Relaxed crystal structures

K2Sr(CO3)2 (R-3m), relaxed in r2SCAN+rVV10:
{"group": "R-3m", "cell": {"a": 5.441, "c": 18.785}, "sites": [["K", "6c", 0, 0, 0.2036], ["Sr", "3a", 0, 0, 0], ["C", "6c", 0, 0, 0.4187], ["O", "18h", 0.1367, 0.8633, 0.5811]]}

KAgC2 (P4/mmm), relaxed in r2SCAN+rVV10:
{"group": "P4/mmm", "cell": {"a": 4.195, "c": 5.288}, "sites": [["Ag", "1a", 0, 0, 0], ["C", "2g", 0, 0, 0.3828], ["K", "1d", 0.5, 0.5, 0.5]]}

KC8Cl (P3m1), relaxed in r2SCAN+rVV10:
{"group": "P3m1", "cell": {"a": 4.917, "c": 6.85}, "sites": [["K", "1a", 0, 0, 0.455], ["Cl", "1b", "1/3", "2/3", 0.5265], ["C", "1b", "1/3", "2/3", 0.009], ["C", "1c", "2/3", "1/3", 0.0084], ["C", "3d", 0.1669, 0.8331, 0.0085], ["C", "3d", 0.8333, 0.1667, 0.0083]]}

KC2N3 (P-62m), relaxed in r2SCAN+rVV10:
{"group": "P-62m", "cell": {"a": 8.456, "c": 3.73}, "sites": [["K", "3g", 0.7603, 0, 0.5], ["C", "6j", 0.5234, 0.1645, 0], ["N", "6j", 0.6916, 0.1852, 0], ["N", "3f", 0.3654, 0, 0]]}

KC2N3 (Cm), relaxed in r2SCAN+rVV10:
{"group": "Cm", "cell": {"a": 8.427, "b": 14.564, "c": 3.822, "beta": 101.5}, "sites": [["K", "2a", 0.782, 0, 0.63], ["K", "4b", 0.1413, 0.1221, 0.4517], ["C", "4b", 0.4649, 0.0827, 0.0619], ["C", "4b", 0.6728, 0.1791, -0.0128], ["C", "4b", 0.9193, 0.2618, -0.0168], ["N", "4b", 0.6221, 0.0931, 0.0493], ["N", "4b", 0.5722, 0.2515, -0.0731], ["N", "4b", 0.8631, 0.3446, 0.0564], ["N", "2a", 0.3909, 0, 0.0825], ["N", "4b", 0.8331, 0.1826, -0.0254]]}

KC2N3 (R3), relaxed in r2SCAN+rVV10:
{"group": "R3", "cell": {"a": 6.454, "c": 12.712}, "sites": [["K", "3a", 0, 0, 0.4555], ["K", "3a", 0, 0, 0.2244], ["C", "3a", 0, 0, 0.6758], ["C", "9b", 0.2343, 0.0751, 0.0053], ["N", "9b", 0.1662, 0.2405, 0.0058], ["N", "9b", 0.4625, 0.1175, 0.0066]]}

KC4N3 (R3m), relaxed in r2SCAN+rVV10:
{"group": "R3m", "cell": {"a": 7.248, "c": 12.828}, "sites": [["K", "3a", 0, 0, 0.4485], ["K", "3a", 0, 0, 0.2142], ["C", "3a", 0, 0, -0.0212], ["C", "3a", 0, 0, 0.6704], ["C", "9b", 0.1097, 0.2194, -0.0092], ["C", "9b", 0.4294, 0.2147, 0.0008], ["N", "18c", 0.3235, 0.3265, 0.0002]]}

K2C7N10 (P1), relaxed in r2SCAN+rVV10:
{"group": "P1", "cell": {"a": 8.542, "b": 8.689, "c": 3.712, "alpha": 75.94, "beta": 100.74, "gamma": 119.42}, "sites": [["K", "1a", 0.408, 0.503, 0.417], ["K", "1a", 0.4805, 0.923, 0.5595], ["C", "1a", 0.673, 0.3375, 0.0102], ["C", "1a", 0.353, 0.1336, -0.0552], ["C", "1a", 0.8788, 0.2166, 0.1063], ["C", "1a", 0.7795, 0.6537, -0.0122], ["C", "1a", 0.1198, 0.1741, 0.0563], ["C", "1a", 0.8207, 0.9306, 0.0567], ["C", "1a", 0.0653, 0.8884, -0.0622], ["N", "1a", 0.0019, -0.0026, 0.0172], ["N", "1a", 0.2944, 0.2385, 0.0298], ["N", "1a", 0.7603, 0.0384, 0.1067], ["N", "1a", 0.9522, 0.7189, -0.0844], ["N", "1a", 0.2395, 0.9597, -0.109], ["N", "1a", 0.0609, 0.2801, 0.113], ["N", "1a", 0.7083, 0.7602, 0.0357], ["N", "1a", 0.526, 0.1831, -0.0754], ["N", "1a", 0.8348, 0.3437, 0.1059], ["N", "1a", 0.6523, 0.4834, -0.0037]]}

C3N4 (R3m), relaxed in r2SCAN+rVV10:
{"group": "R3m", "cell": {"a": 7.082, "c": 9.464}, "sites": [["N", "3a", 0, 0, 0.017], ["N", "3a", 0, 0, 0.6667], ["C", "9b", 0.1124, 0.2248, 0.0078], ["C", "9b", 0.4276, 0.2138, 0.0006], ["N", "18c", 0.3276, 0.3296, 0.0008]]}
